Relaxed crystal structures

LaNi2Al3 (Cmcm), relaxed in PBE:
{"group": "Cmcm", "cell": {"a": 10.213, "b": 7.843, "c": 5.141}, "sites": [["La", "4c", 0, 0.1514, 0.25], ["Ni", "8e", 0.2997, 0, 0], ["Al", "4c", 0, 0.5605, 0.25], ["Al", "8g", 0.1975, 0.7776, 0.25]]}

LaPd5Al2 (I4/mmm), relaxed in PBE:
{"group": "I4/mmm", "cell": {"a": 4.218, "c": 15.179}, "sites": [["La", "2a", 0, 0, 0], ["Pd", "2b", 0, 0, 0.5], ["Pd", "8g", 0, 0.5, 0.1485], ["Al", "4e", 0, 0, 0.2534]]}

PtAl (Pm-3m), no spin, relaxed in PBE:
{"group": "Pm-3m", "cell": {"a": 3.09}, "sites": [["Pt", "1a", 0, 0, 0], ["Al", "1b", 0.5, 0.5, 0.5]]}

Ni5Pt4Al7 (P-43m), relaxed in PBE:
{"group": "P-43m", "cell": {"a": 5.973}, "sites": [["Ni", "1a", 0, 0, 0], ["Al", "1b", 0.5, 0.5, 0.5], ["Al", "3c", 0, 0.5, 0.5], ["Al", "3d", 0.5, 0, 0], ["Ni", "4e", 0.2479, 0.2479, 0.2479], ["Pt", "4e", 0.7479, 0.7479, 0.7479]]}

Ni9Al7 (Pm-3m), no spin, relaxed in PBE:
{"group": "Pm-3m", "cell": {"a": 5.757}, "sites": [["Ni", "1a", 0, 0, 0], ["Al", "1b", 0.5, 0.5, 0.5], ["Al", "3c", 0, 0.5, 0.5], ["Al", "3d", 0.5, 0, 0], ["Ni", "8g", 0.2499, 0.2499, 0.2499]]}

NiPd3Al4 (Im-3m), relaxed in PBE:
{"group": "Im-3m", "cell": {"a": 6.076}, "sites": [["Ni", "2a", 0, 0, 0], ["Pd", "6b", 0, 0.5, 0.5], ["Al", "8c", 0.25, 0.25, 0.25]]}

PdAl (Pm-3m), no spin, relaxed in PBE:
{"group": "Pm-3m", "cell": {"a": 3.076}, "sites": [["Pd", "1a", 0, 0, 0], ["Al", "1b", 0.5, 0.5, 0.5]]}

LaNiPt4 (P-6m2), relaxed in PBE:
{"group": "P-6m2", "cell": {"a": 5.416, "c": 4.299}, "sites": [["La", "1a", 0, 0, 0], ["Ni", "1c", "1/3", "2/3", 0], ["Pt", "1e", "2/3", "1/3", 0], ["Pt", "3k", 0.4967, 0.5033, 0.5]]}

Ni4Pt5Al9 (P-3m1), relaxed in PBE:
{"group": "P-3m1", "cell": {"a": 4.255, "c": 15.697}, "sites": [["Al", "1a", 0, 0, 0], ["Pt", "2d", "1/3", "2/3", 0.063], ["Al", "2d", "2/3", "1/3", 0.1151], ["Ni", "2c", 0, 0, 0.1664], ["Al", "2d", "1/3", "2/3", 0.2253], ["Pt", "2d", "2/3", "1/3", 0.2803], ["Al", "2c", 0, 0, 0.3342], ["Ni", "2d", "1/3", "2/3", 0.3899], ["Al", "2d", "2/3", "1/3", 0.4453], ["Pt", "1b", 0, 0, 0.5]]}
